Relaxed structures from a DFT study of H2Se adsorbed on bare TiN(100)

They can include metastable forms and reference structures, such as a clean host or a free molecule. Learned potentials proposed many of the starting structures, and made any amorphous part.

A slab (H2N52SeTi52), relaxed in r2SCAN+rVV10 with the first 52 atoms held:
107
Lattice="10.77 0 0 0 10.77 0 0 0 23" pbc="T T F"
N 0 0 5
Ti 2.071 0.414 5
N 4.142 0.828 5
Ti 6.213 1.243 5
N 8.285 1.657 5
Ti 10.356 2.071 5
N 1.657 2.485 5
Ti 3.728 2.9 5
N 5.799 3.314 5
Ti 7.87 3.728 5
N 9.941 4.142 5
Ti 1.243 4.557 5
N 3.314 4.971 5
Ti 5.385 5.385 5
N 7.456 5.799 5
Ti 9.527 6.213 5
N 0.828 6.628 5
Ti 2.9 7.042 5
N 4.971 7.456 5
Ti 7.042 7.87 5
N 9.113 8.285 5
Ti 0.414 8.699 5
N 2.485 9.113 5
Ti 4.557 9.527 5
N 6.628 9.941 5
Ti 8.699 10.356 5
Ti 0 0 7.112
N 2.071 0.414 7.112
Ti 4.142 0.828 7.112
N 6.213 1.243 7.112
Ti 8.285 1.657 7.112
N 10.356 2.071 7.112
Ti 1.657 2.485 7.112
N 3.728 2.9 7.112
Ti 5.799 3.314 7.112
N 7.87 3.728 7.112
Ti 9.941 4.142 7.112
N 1.243 4.557 7.112
Ti 3.314 4.971 7.112
N 5.385 5.385 7.112
Ti 7.456 5.799 7.112
N 9.527 6.213 7.112
Ti 0.828 6.628 7.112
N 2.9 7.042 7.112
Ti 4.971 7.456 7.112
N 7.042 7.87 7.112
Ti 9.113 8.285 7.112
N 0.414 8.699 7.112
Ti 2.485 9.113 7.112
N 4.557 9.527 7.112
Ti 6.628 9.941 7.112
N 8.699 10.356 7.112
Ti 2.072 0.414 9.221
N 4.142 0.828 9.238
Ti 6.213 1.244 9.22
N 8.286 1.654 9.24
Ti 10.356 2.069 9.218
N 1.656 2.485 9.238
Ti 3.728 2.9 9.22
N 5.8 3.314 9.238
Ti 7.871 3.73 9.218
N 9.941 4.145 9.24
Ti 1.242 4.556 9.22
N 3.314 4.971 9.238
Ti 5.385 5.385 9.221
N 7.456 5.8 9.24
Ti 9.524 6.229 9.234
N 0.827 6.628 9.239
Ti 2.897 7.042 9.218
N 4.973 7.457 9.24
Ti 7.056 7.873 9.232
N 9.113 8.285 9.234
Ti 0.399 8.696 9.229
N 2.483 9.112 9.24
Ti 4.559 9.527 9.217
N 6.629 9.941 9.241
Ti 8.701 10.34 9.234
N 0 10.769 9.24
Ti 0.004 0.004 11.229
Ti 4.14 0.828 11.229
Ti 8.286 1.658 11.229
Ti 1.657 2.487 11.229
Ti 5.8 3.312 11.229
Ti 9.941 4.141 11.229
Ti 3.316 4.971 11.229
Ti 7.452 5.794 11.23
Ti 0.834 6.625 11.228
Ti 4.969 7.457 11.228
Ti 2.487 9.112 11.228
Ti 6.621 9.945 11.229
Ti 9.112 8.286 11.293
N 2.072 0.415 11.383
N 6.212 1.244 11.382
N 10.357 2.072 11.384
N 3.728 2.9 11.383
N 7.869 3.727 11.383
N 1.244 4.555 11.383
N 5.384 5.383 11.383
N 9.532 6.201 11.384
N 2.9 7.041 11.384
N 7.029 7.867 11.374
N 0.425 8.701 11.374
N 4.556 9.528 11.383
N 8.697 10.368 11.382
Se 8.963 8.216 14.099
H 10.236 7.566 14.449
H 9.516 9.53 14.467

A slab (H2N52SeTi52), relaxed in r2SCAN+rVV10 with the first 52 atoms held:
107
Lattice="10.77 0 0 0 10.77 0 0 0 23" pbc="T T F"
N 0 0 5
Ti 2.071 0.414 5
N 4.142 0.828 5
Ti 6.213 1.243 5
N 8.285 1.657 5
Ti 10.356 2.071 5
N 1.657 2.485 5
Ti 3.728 2.9 5
N 5.799 3.314 5
Ti 7.87 3.728 5
N 9.941 4.142 5
Ti 1.243 4.557 5
N 3.314 4.971 5
Ti 5.385 5.385 5
N 7.456 5.799 5
Ti 9.527 6.213 5
N 0.828 6.628 5
Ti 2.9 7.042 5
N 4.971 7.456 5
Ti 7.042 7.87 5
N 9.113 8.285 5
Ti 0.414 8.699 5
N 2.485 9.113 5
Ti 4.557 9.527 5
N 6.628 9.941 5
Ti 8.699 10.356 5
Ti 0 0 7.112
N 2.071 0.414 7.112
Ti 4.142 0.828 7.112
N 6.213 1.243 7.112
Ti 8.285 1.657 7.112
N 10.356 2.071 7.112
Ti 1.657 2.485 7.112
N 3.728 2.9 7.112
Ti 5.799 3.314 7.112
N 7.87 3.728 7.112
Ti 9.941 4.142 7.112
N 1.243 4.557 7.112
Ti 3.314 4.971 7.112
N 5.385 5.385 7.112
Ti 7.456 5.799 7.112
N 9.527 6.213 7.112
Ti 0.828 6.628 7.112
N 2.9 7.042 7.112
Ti 4.971 7.456 7.112
N 7.042 7.87 7.112
Ti 9.113 8.285 7.112
N 0.414 8.699 7.112
Ti 2.485 9.113 7.112
N 4.557 9.527 7.112
Ti 6.628 9.941 7.112
N 8.699 10.356 7.112
Ti 2.071 0.413 9.221
N 4.142 0.828 9.238
Ti 6.214 1.244 9.22
N 8.286 1.654 9.24
Ti 10.356 2.068 9.218
N 1.656 2.485 9.238
Ti 3.728 2.9 9.22
N 5.8 3.314 9.238
Ti 7.87 3.73 9.218
N 9.941 4.144 9.24
Ti 1.243 4.556 9.22
N 3.314 4.972 9.238
Ti 5.384 5.385 9.221
N 7.456 5.8 9.24
Ti 9.525 6.228 9.231
N 0.827 6.628 9.239
Ti 2.897 7.042 9.217
N 4.973 7.457 9.24
Ti 7.057 7.872 9.231
N 9.113 8.284 9.234
Ti 0.399 8.697 9.234
N 2.483 9.112 9.24
Ti 4.559 9.528 9.218
N 6.629 9.941 9.24
Ti 8.702 10.341 9.233
N 0 10.769 9.239
Ti 0.004 0.006 11.229
Ti 4.14 0.828 11.229
Ti 8.286 1.659 11.229
Ti 1.657 2.488 11.229
Ti 5.8 3.312 11.229
Ti 9.941 4.141 11.228
Ti 3.316 4.971 11.229
Ti 7.454 5.795 11.229
Ti 0.834 6.623 11.228
Ti 4.969 7.457 11.228
Ti 2.487 9.113 11.229
Ti 6.621 9.946 11.228
Ti 9.11 8.282 11.292
N 2.072 0.416 11.382
N 6.212 1.244 11.382
N 10.357 2.072 11.383
N 3.728 2.9 11.383
N 7.87 3.728 11.383
N 1.244 4.555 11.383
N 5.384 5.384 11.383
N 9.53 6.202 11.377
N 2.901 7.041 11.383
N 7.031 7.868 11.378
N 0.427 8.702 11.383
N 4.556 9.529 11.384
N 8.696 10.369 11.382
Se 9.215 8.448 14.097
H 9.611 7.078 14.461
H 7.819 8.158 14.463

A slab (H2N52SeTi52), relaxed in r2SCAN+rVV10 with the first 52 atoms held:
107
Lattice="10.77 0 0 0 10.77 0 0 0 23" pbc="T T F"
N 0 0 5
Ti 2.071 0.414 5
N 4.142 0.828 5
Ti 6.213 1.243 5
N 8.285 1.657 5
Ti 10.356 2.071 5
N 1.657 2.485 5
Ti 3.728 2.9 5
N 5.799 3.314 5
Ti 7.87 3.728 5
N 9.941 4.142 5
Ti 1.243 4.557 5
N 3.314 4.971 5
Ti 5.385 5.385 5
N 7.456 5.799 5
Ti 9.527 6.213 5
N 0.828 6.628 5
Ti 2.9 7.042 5
N 4.971 7.456 5
Ti 7.042 7.87 5
N 9.113 8.285 5
Ti 0.414 8.699 5
N 2.485 9.113 5
Ti 4.557 9.527 5
N 6.628 9.941 5
Ti 8.699 10.356 5
Ti 0 0 7.112
N 2.071 0.414 7.112
Ti 4.142 0.828 7.112
N 6.213 1.243 7.112
Ti 8.285 1.657 7.112
N 10.356 2.071 7.112
Ti 1.657 2.485 7.112
N 3.728 2.9 7.112
Ti 5.799 3.314 7.112
N 7.87 3.728 7.112
Ti 9.941 4.142 7.112
N 1.243 4.557 7.112
Ti 3.314 4.971 7.112
N 5.385 5.385 7.112
Ti 7.456 5.799 7.112
N 9.527 6.213 7.112
Ti 0.828 6.628 7.112
N 2.9 7.042 7.112
Ti 4.971 7.456 7.112
N 7.042 7.87 7.112
Ti 9.113 8.285 7.112
N 0.414 8.699 7.112
Ti 2.485 9.113 7.112
N 4.557 9.527 7.112
Ti 6.628 9.941 7.112
N 8.699 10.356 7.112
Ti 2.072 0.414 9.22
N 4.143 0.828 9.238
Ti 6.213 1.243 9.22
N 8.286 1.654 9.24
Ti 10.356 2.069 9.218
N 1.656 2.485 9.238
Ti 3.728 2.899 9.22
N 5.8 3.314 9.238
Ti 7.87 3.731 9.217
N 9.941 4.145 9.24
Ti 1.242 4.557 9.22
N 3.314 4.971 9.238
Ti 5.385 5.385 9.221
N 7.456 5.801 9.239
Ti 9.525 6.229 9.234
N 0.827 6.628 9.239
Ti 2.896 7.042 9.218
N 4.973 7.457 9.241
Ti 7.057 7.873 9.231
N 9.113 8.285 9.234
Ti 0.399 8.696 9.233
N 2.483 9.112 9.24
Ti 4.559 9.527 9.218
N 6.629 9.941 9.24
Ti 8.701 10.341 9.231
N 0 10.769 9.24
Ti 0.004 0.006 11.228
Ti 4.141 0.828 11.229
Ti 8.285 1.658 11.228
Ti 1.657 2.488 11.229
Ti 5.8 3.312 11.229
Ti 9.941 4.14 11.229
Ti 3.317 4.971 11.229
Ti 7.452 5.793 11.228
Ti 0.835 6.624 11.229
Ti 4.969 7.457 11.228
Ti 2.487 9.112 11.229
Ti 6.624 9.944 11.229
Ti 9.111 8.288 11.292
N 2.073 0.415 11.383
N 6.212 1.244 11.383
N 10.357 2.072 11.384
N 3.728 2.899 11.383
N 7.869 3.727 11.384
N 1.244 4.555 11.382
N 5.384 5.383 11.383
N 9.53 6.2 11.383
N 2.901 7.041 11.383
N 7.031 7.867 11.376
N 0.428 8.702 11.381
N 4.556 9.528 11.384
N 8.696 10.367 11.378
Se 9.276 8.18 14.096
H 7.926 7.712 14.448
H 8.914 9.556 14.473

A slab (H2N52SeTi52), relaxed in rev-vdW-DF2 with the first 52 atoms held:
107
Lattice="10.7851 0 0 0 10.7851 0 0 0 23.0322" pbc="T T F"
N 0 0 5.007
Ti 2.074 0.415 5.007
N 4.148 0.829 5.007
Ti 6.222 1.245 5.007
N 8.297 1.659 5.007
Ti 10.37 2.074 5.007
N 1.659 2.489 5.007
Ti 3.733 2.904 5.007
N 5.807 3.319 5.007
Ti 7.881 3.733 5.007
N 9.955 4.148 5.007
Ti 1.245 4.563 5.007
N 3.319 4.978 5.007
Ti 5.393 5.393 5.007
N 7.466 5.807 5.007
Ti 9.54 6.222 5.007
N 0.829 6.637 5.007
Ti 2.904 7.052 5.007
N 4.978 7.466 5.007
Ti 7.052 7.881 5.007
N 9.126 8.297 5.007
Ti 0.415 8.711 5.007
N 2.489 9.126 5.007
Ti 4.563 9.54 5.007
N 6.637 9.955 5.007
Ti 8.711 10.37 5.007
Ti 0 0 7.122
N 2.074 0.415 7.122
Ti 4.148 0.829 7.122
N 6.222 1.245 7.122
Ti 8.297 1.659 7.122
N 10.37 2.074 7.122
Ti 1.659 2.489 7.122
N 3.733 2.904 7.122
Ti 5.807 3.319 7.122
N 7.881 3.733 7.122
Ti 9.955 4.148 7.122
N 1.245 4.563 7.122
Ti 3.319 4.978 7.122
N 5.393 5.393 7.122
Ti 7.466 5.807 7.122
N 9.54 6.222 7.122
Ti 0.829 6.637 7.122
N 2.904 7.052 7.122
Ti 4.978 7.466 7.122
N 7.052 7.881 7.122
Ti 9.126 8.297 7.122
N 0.415 8.711 7.122
Ti 2.489 9.126 7.122
N 4.563 9.54 7.122
Ti 6.637 9.955 7.122
N 8.711 10.37 7.122
Ti 2.074 0.414 9.23
Ti 6.223 1.245 9.229
Ti 10.37 2.071 9.227
Ti 3.734 2.904 9.229
Ti 7.881 3.735 9.227
Ti 1.244 4.562 9.229
Ti 5.392 5.393 9.23
Ti 9.538 6.237 9.24
Ti 2.901 7.052 9.227
Ti 7.067 7.883 9.24
N 9.125 8.295 9.245
Ti 0.399 8.708 9.243
Ti 4.565 9.541 9.227
Ti 8.714 10.355 9.243
N 4.148 0.829 9.252
N 8.297 1.656 9.253
N 1.659 2.489 9.252
N 5.808 3.319 9.251
N 9.955 4.15 9.254
N 3.318 4.979 9.252
N 7.466 5.808 9.253
N 0.828 6.637 9.253
N 4.98 7.467 9.254
N 2.486 9.125 9.253
N 6.638 9.956 9.253
N 0 10.784 9.252
Ti 0.004 0.007 11.244
Ti 4.146 0.83 11.243
Ti 8.297 1.661 11.244
Ti 1.659 2.492 11.243
Ti 5.808 3.317 11.243
Ti 9.955 4.147 11.243
Ti 3.321 4.978 11.244
Ti 7.464 5.803 11.244
Ti 0.836 6.632 11.242
Ti 4.977 7.467 11.243
Ti 2.491 9.125 11.244
Ti 6.63 9.959 11.243
Ti 9.123 8.293 11.303
N 2.075 0.416 11.396
N 6.221 1.246 11.396
N 10.371 2.075 11.397
N 3.734 2.904 11.396
N 7.88 3.733 11.397
N 1.246 4.562 11.397
N 5.391 5.391 11.397
N 9.543 6.212 11.391
N 2.905 7.051 11.397
N 7.041 7.879 11.392
N 0.428 8.714 11.398
N 4.562 9.542 11.397
N 8.708 10.383 11.397
Se 9.247 8.471 14.109
H 9.644 7.085 14.478
H 7.838 8.184 14.495

A slab (H2N52SeTi52), relaxed in vdW-DF2 with the first 52 atoms held:
107
Lattice="11.0371 0 0 0 11.0371 0 0 0 23.5704" pbc="T T F"
N 0 0 5.124
Ti 2.122 0.424 5.124
N 4.245 0.849 5.124
Ti 6.367 1.274 5.124
N 8.491 1.698 5.124
Ti 10.613 2.122 5.124
N 1.698 2.547 5.124
Ti 3.821 2.972 5.124
N 5.943 3.396 5.124
Ti 8.065 3.821 5.124
N 10.188 4.245 5.124
Ti 1.274 4.67 5.124
N 3.396 5.094 5.124
Ti 5.519 5.519 5.124
N 7.641 5.943 5.124
Ti 9.763 6.367 5.124
N 0.849 6.792 5.124
Ti 2.972 7.217 5.124
N 5.094 7.641 5.124
Ti 7.217 8.065 5.124
N 9.339 8.491 5.124
Ti 0.424 8.915 5.124
N 2.547 9.339 5.124
Ti 4.67 9.763 5.124
N 6.792 10.188 5.124
Ti 8.915 10.613 5.124
Ti 0 0 7.288
N 2.122 0.424 7.288
Ti 4.245 0.849 7.288
N 6.367 1.274 7.288
Ti 8.491 1.698 7.288
N 10.613 2.122 7.288
Ti 1.698 2.547 7.288
N 3.821 2.972 7.288
Ti 5.943 3.396 7.288
N 8.065 3.821 7.288
Ti 10.188 4.245 7.288
N 1.274 4.67 7.288
Ti 3.396 5.094 7.288
N 5.519 5.519 7.288
Ti 7.641 5.943 7.288
N 9.763 6.367 7.288
Ti 0.849 6.792 7.288
N 2.972 7.217 7.288
Ti 5.094 7.641 7.288
N 7.217 8.065 7.288
Ti 9.339 8.491 7.288
N 0.424 8.915 7.288
Ti 2.547 9.339 7.288
N 4.67 9.763 7.288
Ti 6.792 10.188 7.288
N 8.915 10.613 7.288
Ti 2.123 0.424 9.447
Ti 6.368 1.275 9.447
Ti 10.612 2.119 9.445
Ti 3.821 2.972 9.447
Ti 8.066 3.823 9.445
Ti 1.273 4.669 9.447
Ti 5.518 5.519 9.448
Ti 2.969 7.217 9.444
Ti 4.672 9.764 9.445
N 4.245 0.848 9.478
N 8.491 1.695 9.481
N 1.697 2.547 9.478
N 5.944 3.396 9.478
N 10.187 4.247 9.482
N 3.396 5.095 9.478
N 7.641 5.944 9.48
Ti 9.76 6.386 9.461
N 0.848 6.792 9.48
N 5.096 7.642 9.482
Ti 7.235 8.068 9.462
N 9.338 8.49 9.473
Ti 0.405 8.912 9.464
N 2.544 9.338 9.481
N 6.793 10.188 9.48
Ti 8.918 10.594 9.464
N 0 11.036 9.479
Ti 0.007 0.009 11.513
Ti 4.24 0.849 11.514
Ti 8.492 1.699 11.514
Ti 1.698 2.552 11.514
Ti 5.944 3.392 11.514
Ti 10.186 4.244 11.514
Ti 3.4 5.095 11.514
Ti 7.636 5.936 11.514
Ti 0.858 6.785 11.513
Ti 5.094 7.642 11.514
Ti 2.549 9.338 11.514
Ti 6.782 10.195 11.513
N 9.766 6.357 11.648
N 7.205 8.063 11.649
Ti 9.335 8.485 11.58
N 2.124 0.426 11.652
N 6.366 1.275 11.652
N 10.614 2.124 11.652
N 3.821 2.972 11.651
N 8.064 3.82 11.653
N 1.276 4.668 11.652
N 5.517 5.517 11.652
N 2.973 7.215 11.653
N 0.438 8.917 11.654
N 4.668 9.765 11.653
N 8.911 10.626 11.654
Se 9.458 8.678 14.524
H 9.86 7.296 14.911
H 8.046 8.404 14.918

A slab (H2N52SeTi52), relaxed in RPBE with the first 52 atoms held:
107
Lattice="10.896 0 0 0 10.896 0 0 0 23.2691" pbc="T T F"
N 0 0 5.058
Ti 2.095 0.419 5.058
N 4.191 0.838 5.058
Ti 6.286 1.258 5.058
N 8.382 1.676 5.058
Ti 10.477 2.095 5.058
N 1.676 2.514 5.058
Ti 3.772 2.934 5.058
N 5.867 3.353 5.058
Ti 7.962 3.772 5.058
N 10.057 4.191 5.058
Ti 1.258 4.61 5.058
N 3.353 5.029 5.058
Ti 5.448 5.448 5.058
N 7.543 5.867 5.058
Ti 9.639 6.286 5.058
N 0.838 6.706 5.058
Ti 2.934 7.124 5.058
N 5.029 7.543 5.058
Ti 7.124 7.962 5.058
N 9.22 8.382 5.058
Ti 0.419 8.801 5.058
N 2.514 9.22 5.058
Ti 4.61 9.639 5.058
N 6.706 10.057 5.058
Ti 8.801 10.477 5.058
Ti 0 0 7.195
N 2.095 0.419 7.195
Ti 4.191 0.838 7.195
N 6.286 1.258 7.195
Ti 8.382 1.676 7.195
N 10.477 2.095 7.195
Ti 1.676 2.514 7.195
N 3.772 2.934 7.195
Ti 5.867 3.353 7.195
N 7.962 3.772 7.195
Ti 10.057 4.191 7.195
N 1.258 4.61 7.195
Ti 3.353 5.029 7.195
N 5.448 5.448 7.195
Ti 7.543 5.867 7.195
N 9.639 6.286 7.195
Ti 0.838 6.706 7.195
N 2.934 7.124 7.195
Ti 5.029 7.543 7.195
N 7.124 7.962 7.195
Ti 9.22 8.382 7.195
N 0.419 8.801 7.195
Ti 2.514 9.22 7.195
N 4.61 9.639 7.195
Ti 6.706 10.057 7.195
N 8.801 10.477 7.195
Ti 2.095 0.418 9.328
N 4.191 0.838 9.344
Ti 6.287 1.258 9.328
N 8.382 1.674 9.345
Ti 10.477 2.093 9.326
N 1.676 2.514 9.344
Ti 3.772 2.934 9.328
N 5.868 3.353 9.344
Ti 7.962 3.774 9.327
N 10.057 4.193 9.345
Ti 1.257 4.61 9.328
N 3.353 5.03 9.344
Ti 5.448 5.448 9.328
N 7.543 5.868 9.345
Ti 9.636 6.299 9.338
N 0.837 6.706 9.345
Ti 2.931 7.124 9.326
N 5.031 7.544 9.345
Ti 7.137 7.964 9.338
Ti 0.406 8.799 9.34
N 2.512 9.219 9.345
Ti 4.612 9.639 9.327
N 6.707 10.058 9.345
Ti 8.803 10.464 9.34
N 0 10.895 9.345
N 9.219 8.381 9.351
Ti 4.188 0.838 11.349
Ti 8.382 1.678 11.349
Ti 1.676 2.517 11.349
Ti 5.867 3.351 11.35
Ti 10.057 4.189 11.348
Ti 3.355 5.029 11.35
Ti 0.844 6.701 11.349
Ti 5.028 7.543 11.348
Ti 2.517 9.219 11.349
Ti 6.699 10.062 11.349
Ti 0.005 0.006 11.35
Ti 7.541 5.862 11.35
Ti 9.217 8.378 11.412
N 2.097 0.421 11.521
N 6.285 1.258 11.522
N 10.478 2.096 11.522
N 3.772 2.934 11.522
N 7.962 3.771 11.523
N 1.259 4.609 11.522
N 5.447 5.447 11.522
N 9.641 6.275 11.517
N 2.934 7.123 11.523
N 7.114 7.96 11.517
N 0.431 8.803 11.521
N 4.609 9.64 11.523
N 8.797 10.489 11.522
Se 9.358 8.587 14.458
H 9.649 7.196 14.888
H 7.942 8.428 14.873
